Relaxed point defects in MgHg2Te3 (Cc)

Each is one defect in a periodic cell, named by the atoms that it adds and removes. Nearby atoms may have rearranged, and its site needn't be the most stable one. Unless it was free, the lattice is the bulk crystal's, which may come from another functional.

One interstitial H atom (HHg16Mg8Te24, charge +1), loosely relaxed in r2SCAN+rVV10:
49
Lattice="-6.6553 -6.8823 7.5117 -6.6553 6.8823 7.5117 -9.2506 -6.8823 -7.5108" pbc="T T T"
Mg -10.561 -8.048 -3.843
Te -7.96 -3.468 -3.242
Te -11.921 -5.855 -2.829
H -7.932 -3.499 -1.55
Mg -11.926 -5.746 -0.07
Hg -11.935 -10.295 0.028
Hg -12.022 -1.274 -0.002
Hg -4.037 -1.106 0.043
Hg -7.966 -3.448 0.749
Te -13.259 -7.979 0.912
Te -1.327 -1.099 0.913
Te -9.313 -1.046 0.936
Te -9.333 -5.831 0.951
Te -13.276 -3.559 0.952
Te -5.216 -3.503 0.969
Hg -17.513 -10.381 3.65
Mg -13.195 -7.963 3.674
Mg -9.274 -1.121 3.719
Hg -13.198 0.951 3.661
Hg -9.352 -5.771 3.834
Hg -17.279 -5.713 3.751
Hg -13.284 -3.491 3.803
Hg -5.292 -3.502 3.849
Hg -5.383 1.128 3.811
Hg -9.255 3.416 3.761
Te -10.592 -3.389 4.643
Te -10.644 -8.091 4.715
Te -18.582 -8.034 4.679
Te -14.594 -5.819 4.689
Te -6.636 -5.826 4.677
Te -18.522 -3.39 4.699
Te -14.633 -1.194 4.699
Te -6.673 -1.197 4.682
Te -10.594 1.103 4.696
Te -6.602 3.492 4.693
Mg -6.621 -5.782 7.444
Mg -14.558 -5.738 7.45
Hg -10.643 -3.448 7.466
Hg -14.576 -1.227 7.547
Hg -6.716 -1.149 7.528
Mg -10.639 1.102 7.456
Hg -6.702 3.447 7.526
Te -19.906 -5.765 8.362
Te -15.916 -3.527 8.443
Te -7.961 -3.529 8.368
Te -8.038 1.147 8.43
Te -11.989 -5.702 8.468
Te -11.917 -1.129 8.453
Mg -11.936 -1.158 11.22

One interstitial H atom (HHg16Mg8Te24, charge -1), loosely relaxed in r2SCAN+rVV10:
49
Lattice="-6.6553 -6.8823 7.5117 -6.6553 6.8823 7.5117 -9.2506 -6.8823 -7.5108" pbc="T T T"
Mg -10.58 -7.928 -3.717
Hg -10.468 -3.591 -3.581
Te -7.756 -3.049 -2.99
Te -11.814 -5.783 -2.448
Hg -7.87 -3.338 -0.204
Mg -15.844 -12.61 -0.024
Hg -11.975 -1.173 -0.02
Hg -4.005 -1.151 0.055
Te -13.455 -8.204 0.675
Mg -11.936 -5.87 0.671
Te -9.156 -5.618 0.897
Te -13.306 -3.452 0.931
Te -5.256 -3.511 0.936
Te -9.278 -1.116 0.912
Te -1.316 -1.04 1.006
H -11.983 -6.069 2.51
Mg -12.883 -7.459 3.296
Hg -9.258 -5.734 3.739
Mg -9.323 -1.19 3.679
Hg -17.28 -5.775 3.755
Hg -5.289 -3.457 3.799
Hg -13.351 -3.438 3.761
Hg -9.284 3.379 3.813
Hg -13.377 1.327 3.874
Hg -5.136 1.164 3.953
Te -18.492 -3.391 4.637
Te -6.695 -1.147 4.596
Te -18.566 -8.1 4.659
Te -10.54 -8.05 4.733
Te -14.604 -5.783 4.733
Te -6.558 -5.798 4.724
Te -10.625 -3.43 4.687
Te -14.603 -1.078 4.703
Te -10.621 1.055 4.685
Te -6.589 3.485 4.7
Hg -6.945 -1.31 7.409
Mg -14.589 -5.752 7.507
Hg -18.548 -3.536 7.48
Hg -10.712 -3.496 7.523
Hg -14.64 -1.126 7.548
Mg -10.6 1.132 7.456
Hg -6.735 3.499 7.548
Te -7.997 1.12 8.411
Te -19.917 -5.766 8.497
Te -8.052 -3.607 8.534
Te -15.891 -3.486 8.46
Te -11.924 -1.105 8.451
Te -12.007 -5.766 8.558
Mg -11.922 -1.154 11.225

Sb in place of one Te atom (Hg16Mg8SbTe23, charge +1), loosely relaxed in r2SCAN+rVV10:
48
Lattice="-6.6553 -6.8823 7.5117 -6.6553 6.8823 7.5117 -9.2506 -6.8823 -7.5108" pbc="T T T"
Mg -10.467 -8.04 -3.846
Te -11.862 -5.902 -2.763
Sb -7.15 -3.278 -2.206
Hg -8.974 -3.545 -0.239
Hg -3.98 -1.225 -0.122
Mg -12.02 -5.859 0.019
Hg -15.858 -3.419 -0.035
Te -5.654 -3.457 0.269
Hg -12.143 -1.031 0.258
Te -13.22 -3.527 0.928
Te -1.342 -1.151 0.916
Te -9.385 -1.04 0.931
Te -13.346 -8.067 1.02
Te -9.455 -5.907 1.035
Mg -9.153 -1.28 3.648
Hg -17.824 -10.332 3.683
Hg -17.181 -5.78 3.722
Hg -5.284 1.145 3.702
Mg -12.979 -7.905 3.767
Hg -13.292 -3.471 3.758
Hg -9.165 3.319 3.77
Hg -9.256 -5.548 3.873
Hg -13.215 1.29 4.018
Hg -5.177 -3.427 4.4
Te -10.354 -8.016 4.58
Te -14.535 -1.126 4.638
Te -10.401 0.965 4.598
Te -6.481 3.506 4.646
Te -14.517 -5.815 4.692
Te -6.556 -5.791 4.716
Te -18.365 -3.408 4.746
Te -10.622 -3.331 4.748
Te -6.611 -1.12 4.741
Te -18.576 -7.957 4.826
Mg -10.653 1.205 7.31
Hg -14.635 -1.188 7.447
Mg -14.571 -5.782 7.451
Mg -6.67 -5.786 7.511
Hg -18.53 -3.437 7.629
Hg -10.722 -3.394 7.605
Hg -6.803 -1.089 7.631
Te -11.953 -5.792 8.394
Te -15.847 -3.524 8.434
Te -11.955 -1.006 8.412
Te -8.088 1.253 8.429
Te -7.993 -3.508 8.466
Te -20.037 -5.603 8.617
Mg -11.865 -1.104 11.171

Sb in place of one Te atom (Hg32Mg16SbTe47, charge -1), relaxed in r2SCAN+rVV10:
96
Lattice="-15.906 0 0.0009 2.6789 13.7645 -7.5115 2.6789 -13.7645 -7.5115" pbc="T T T"
Te 0.003 1.153 -14.108
Te -3.906 -1.126 -14.047
Te 4.062 -1.104 -14.036
Te -7.952 1.099 -14.036
Hg -11.859 -5.779 -11.296
Hg -3.911 -5.78 -11.298
Hg -7.879 -3.449 -11.278
Mg -3.939 -1.18 -11.272
Mg 3.993 -1.151 -11.25
Hg 0.086 1.138 -11.283
Mg -0.012 5.742 -11.263
Mg -7.832 5.925 -11.348
Hg 0.066 -3.463 -11.25
Hg -3.963 3.357 -11.233
Hg -8.002 1.291 -11.127
Hg -11.662 3.395 -11.123
Te -9.264 -1.166 -10.378
Te -1.31 -1.163 -10.359
Sb -9.084 3.651 -10.413
Te 2.618 5.669 -10.373
Te -5.298 -8.059 -10.348
Te 2.649 -8.047 -10.343
Te -9.21 -5.763 -10.299
Te -1.267 -5.785 -10.28
Te -5.222 -3.451 -10.321
Te 2.728 -3.448 -10.321
Te -5.248 1.037 -10.28
Te 2.715 1.112 -10.279
Te -1.277 3.451 -10.335
Te -5.245 5.732 -10.343
Te -1.234 8.024 -10.276
Te -9.244 8.051 -10.28
Hg -9.277 3.432 -7.741
Hg -9.251 -1.102 -7.564
Hg -13.13 5.786 -7.567
Hg -9.236 12.65 -7.55
Mg -5.31 -12.62 -7.495
Mg 2.673 -12.601 -7.521
Hg -9.269 -10.408 -7.453
Hg -1.257 -10.335 -7.501
Hg 2.672 -8.08 -7.508
Hg -5.25 -8.023 -7.526
Mg -1.324 -5.752 -7.503
Mg -9.254 -5.729 -7.531
Hg -13.189 -3.475 -7.483
Hg -5.27 -3.422 -7.489
Hg -1.272 -1.139 -7.538
Mg -5.278 1.147 -7.51
Mg 2.654 1.125 -7.502
Hg -1.246 3.442 -7.508
Hg -5.272 5.67 -7.508
Mg -9.273 7.988 -7.497
Mg -1.331 8.019 -7.502
Hg -13.212 10.322 -7.475
Hg -5.257 10.321 -7.502
Hg -1.26 12.646 -7.519
Te -6.585 -10.341 -6.557
Te -10.543 -7.987 -6.602
Te 1.309 -5.753 -6.596
Te -6.63 -5.732 -6.587
Te -10.525 -3.456 -6.565
Te -2.599 -3.465 -6.57
Te -10.613 1.178 -6.6
Te -2.646 1.153 -6.595
Te -6.625 3.386 -6.566
Te 1.413 3.444 -6.586
Te -6.625 8.011 -6.608
Te 1.305 8.024 -6.601
Te -10.531 10.293 -6.59
Te -2.591 10.309 -6.57
Te 1.36 -10.371 -6.516
Te -2.605 -8.01 -6.526
Te -6.595 -1.103 -6.529
Te 1.375 -1.141 -6.528
Te -10.535 5.74 -6.493
Te -2.606 5.756 -6.535
Hg 1.32 -5.826 -3.767
Hg -6.549 -5.75 -3.758
Mg -6.64 -1.142 -3.755
Mg 1.313 -1.15 -3.754
Hg -2.611 1.138 -3.77
Hg -10.537 1.169 -3.792
Hg -14.532 3.447 -3.766
Hg -6.574 3.421 -3.763
Mg -2.651 5.735 -3.763
Hg -10.581 -3.403 -3.735
Hg -2.586 -3.41 -3.743
Mg -10.618 5.732 -3.73
Te -11.953 -1.111 -2.857
Te -7.908 -3.427 -2.818
Te 0.065 -3.439 -2.801
Te -4.007 -1.145 -2.836
Te -7.908 1.111 -2.756
Te 0.042 1.118 -2.785
Te -11.887 3.457 -2.779
Te -3.929 3.463 -2.812

Na in place of one Hg atom (Hg15Mg8NaTe24, charge +1), relaxed in r2SCAN+rVV10:
48
Lattice="-6.6553 -6.8823 7.5117 -6.6553 6.8823 7.5117 -9.2506 -6.8823 -7.5108" pbc="T T T"
Hg -10.182 -3.956 -4.092
Mg -10.595 -7.792 -3.77
Te -11.983 -5.617 -2.703
Te -7.913 -3.284 -2.622
Na -10.749 -2.926 -0.981
Hg -15.913 -7.978 0.092
Mg -12.071 -5.843 0.143
Hg -3.902 -1.11 0.069
Hg -15.848 -3.439 0.162
Hg -7.84 -3.197 0.526
Te -9.344 -5.649 0.856
Te -13.161 -3.401 0.894
Te -13.231 -8.215 0.956
Te -5.145 -3.475 0.988
Te -9.416 -0.981 0.983
Te -1.231 -1.02 0.969
Mg -13.282 -7.989 3.705
Hg -9.553 -5.633 3.677
Hg -13.268 -3.511 3.667
Mg -9.279 -1.099 3.716
Hg -17.283 -5.44 3.834
Hg -5.466 1.304 3.816
Hg -5.351 -3.358 3.852
Te -6.826 -5.649 4.541
Hg -13.306 1.137 4.543
Te -10.706 -7.965 4.734
Te -14.612 -5.77 4.73
Te -10.655 -3.287 4.736
Te -18.577 -3.138 4.684
Te -14.663 -1.224 4.738
Te -6.693 -1.052 4.749
Te -10.552 1.172 4.747
Te -6.682 3.619 4.796
Te -18.871 -7.453 5.208
Mg -6.509 -5.819 7.249
Mg -14.564 -5.766 7.525
Hg -18.701 -3.723 7.466
Mg -10.608 1.091 7.524
Hg -10.74 -3.44 7.557
Hg -14.731 -1.196 7.645
Te -19.657 -6.367 7.689
Te -7.909 -3.567 8.26
Te -11.97 -5.74 8.508
Te -15.995 -3.55 8.469
Te -11.972 -1.102 8.528
Te -8.024 1.155 8.542
Hg -15.973 -3.31 11.284
Mg -12.053 -0.992 11.31

Na in place of one Hg atom (Hg31Mg16NaTe48, charge -1), relaxed in r2SCAN+rVV10:
96
Lattice="-15.906 0 0.0009 2.6789 13.7645 -7.5115 2.6789 -13.7645 -7.5115" pbc="T T T"
Te -7.929 1.164 -14.083
Te 0.008 1.164 -14.09
Te -3.928 -1.089 -14.031
Te 4.056 -1.074 -14.014
Hg -3.914 -5.76 -11.286
Hg 4.008 -5.734 -11.341
Hg -7.913 -3.495 -11.26
Mg -3.963 -1.155 -11.256
Hg -7.924 1.146 -11.252
Hg 0.079 1.151 -11.256
Hg 3.991 3.491 -11.265
Mg 0.02 5.731 -11.289
Hg 0.067 -3.441 -11.234
Mg 3.994 -1.137 -11.243
Hg -3.928 3.43 -11.22
Mg -7.95 5.727 -11.238
Te 2.671 -8.046 -10.356
Te 2.598 5.715 -10.363
Te -5.274 -8.042 -10.312
Te -9.249 -5.791 -10.274
Te -1.259 -5.774 -10.289
Te -5.242 -3.436 -10.318
Te 2.724 -3.415 -10.302
Te -9.273 -1.175 -10.342
Te -1.33 -1.147 -10.343
Te -5.258 1.098 -10.28
Te 2.722 1.118 -10.268
Te -9.241 3.457 -10.297
Te -1.267 3.463 -10.306
Te -5.312 5.73 -10.331
Te -9.257 7.978 -10.271
Te -1.273 7.983 -10.27
Mg -13.228 -12.615 -7.5
Mg -5.303 -12.605 -7.498
Hg -9.244 -10.301 -7.508
Hg -1.277 -10.316 -7.488
Hg -13.214 -8.019 -7.538
Hg -5.247 -8.024 -7.502
Mg -9.283 -5.743 -7.502
Mg -1.311 -5.736 -7.516
Hg -13.19 -3.46 -7.483
Hg -5.26 -3.456 -7.487
Hg -9.248 -1.118 -7.516
Hg -1.276 -1.148 -7.518
Mg -5.29 1.104 -7.507
Mg 2.63 1.095 -7.483
Hg -1.243 3.419 -7.459
Hg -9.215 3.494 -7.453
Hg -5.241 5.738 -7.498
Mg -9.217 8.037 -7.484
Mg -1.351 8.066 -7.483
Hg 2.613 10.319 -7.454
Hg -5.246 10.382 -7.489
Hg -9.267 12.617 -7.511
Hg -1.252 12.663 -7.525
Na -13.093 5.741 -7.449
Te 1.39 -10.351 -6.579
Te -6.652 -5.741 -6.58
Te 1.316 -5.735 -6.598
Te -2.599 -3.473 -6.552
Te -2.673 1.131 -6.592
Te -10.619 1.17 -6.596
Te 1.381 3.347 -6.564
Te -6.532 3.39 -6.566
Te -6.585 8.065 -6.594
Te 1.245 8.061 -6.602
Te -10.581 10.293 -6.575
Te -2.602 10.354 -6.553
Te -6.586 -10.337 -6.545
Te -10.571 -7.992 -6.507
Te -2.603 -7.988 -6.544
Te -10.537 -3.461 -6.543
Te 1.365 -1.163 -6.51
Te -6.592 -1.132 -6.518
Te -2.588 5.762 -6.527
Te -10.38 5.809 -6.431
Hg 1.296 -5.818 -3.773
Hg -6.594 -5.744 -3.75
Hg -2.624 1.122 -3.772
Hg -10.58 1.164 -3.774
Hg 1.304 3.382 -3.789
Mg -2.638 5.735 -3.751
Hg -10.615 -3.474 -3.708
Hg -2.593 -3.471 -3.711
Mg 1.318 -1.16 -3.738
Mg -6.643 -1.144 -3.741
Hg -6.592 3.435 -3.743
Mg -10.575 5.734 -3.716
Te -7.932 -3.418 -2.808
Te 0.06 -3.436 -2.785
Te -4.008 -1.169 -2.835
Te -11.953 -1.142 -2.828
Te -7.927 1.115 -2.764
Te 0.014 1.075 -2.75
Te -11.922 3.467 -2.813
Te -3.926 3.457 -2.809

One interstitial Ag atom (AgHg4Mg2Te6), relaxed in r2SCAN+rVV10 with the lattice free:
13
Lattice="-8.0027 -0.0438 0.0442 3.9636 -6.9804 0.0851 -2.7367 -0.1319 7.6813" pbc="T T T"
Mg -3.886 -5.883 0.141
Hg -3.945 -1.236 0.124
Te -1.238 -5.667 1.02
Te -1.183 -1.091 1.069
Te -5.225 -3.667 1.196
Ag -6.416 -1.087 2.018
Hg -1.382 -5.919 3.918
Mg -1.3 -1.297 3.857
Hg -5.442 -3.805 4.094
Te -2.669 -3.565 4.809
Te -6.688 -1.331 4.894
Te 1.271 -6.081 4.984
Hg -2.53 -3.519 7.62

One interstitial F atom (FHg24Mg12Te36), relaxed in r2SCAN+rVV10 with the lattice free:
73
Lattice="9.3022 -6.8673 7.4798 0.0258 -13.7524 -0.0481 5.3704 -13.8149 -15.0136" pbc="T T T"
Mg 5.404 -26.422 -15.024
Mg 8.316 -21.324 -11.619
Hg 4.222 -24.078 -11.266
Hg 7.96 -17.186 -11.282
Hg 8.001 -26.236 -11.219
Mg 4.053 -14.933 -11.244
Te 6.883 -23.788 -10.461
Te 10.703 -31.074 -10.448
Te 10.701 -26.506 -10.343
Te 10.742 -21.929 -10.304
Te 6.654 -19.498 -10.267
Te 6.671 -14.86 -10.297
Hg 14.497 -28.793 -7.679
Hg 6.718 -24.038 -7.673
Mg 10.691 -26.415 -7.566
Hg 14.642 -24.107 -7.567
Hg 10.612 -17.281 -7.603
Hg 10.702 -21.847 -7.49
Mg 6.652 -19.52 -7.505
Hg 2.746 -17.246 -7.521
Hg 6.696 -14.945 -7.472
Mg 2.709 -12.64 -7.528
Hg 2.722 -8.01 -7.493
Te 13.276 -31.086 -6.617
Te 13.315 -26.433 -6.638
Te 9.356 -24.166 -6.61
Te 9.29 -19.564 -6.599
Te 9.373 -14.938 -6.566
Te 5.357 -12.595 -6.642
Te 5.385 -21.782 -6.525
Te 13.359 -21.801 -6.543
Te 5.38 -17.256 -6.509
Hg 13.337 -26.416 -3.805
Hg 9.356 -24.103 -3.786
Hg 9.429 -19.48 -3.773
Mg 1.388 -14.916 -3.787
Mg 9.347 -14.942 -3.791
Hg 5.423 -12.65 -3.823
Mg 5.356 -21.744 -3.734
Hg 5.29 -17.384 -3.663
Hg 1.394 -10.329 -3.733
Hg 1.542 -5.785 -3.63
Te 11.992 -28.717 -2.881
Te 12.029 -24.078 -2.864
Te 8.022 -21.792 -2.884
Te 8.026 -17.203 -2.867
Te 4.032 -14.944 -2.901
Te 4.083 -10.35 -2.874
Te 12.085 -19.507 -2.826
Te 8.053 -12.691 -2.783
Te 4.079 -19.601 -2.475
Hg 8.074 -21.79 -0.062
Hg 4.024 -14.927 -0.09
Hg 4.047 -10.476 -0.057
Hg 8.089 -17.182 -0.048
Mg 8.027 -12.63 0.008
Mg 3.935 -5.88 0.644
Te 2.488 -8.282 0.729
Te 10.73 -21.779 0.91
Te 6.764 -19.492 0.873
Te 10.731 -17.23 0.908
Te 6.683 -14.9 0.885
Te 6.694 -10.36 0.907
Te 2.615 -3.421 0.915
Te 2.65 -12.686 0.951
Te 10.651 -12.625 0.994
F 3.836 -6.061 2.542
Mg 6.591 -14.961 3.659
Hg 6.697 -10.404 3.743
Hg 6.742 -5.852 3.74
Te 9.24 -14.914 4.533
Te 9.375 -10.335 4.632
Te 9.416 -19.529 4.7
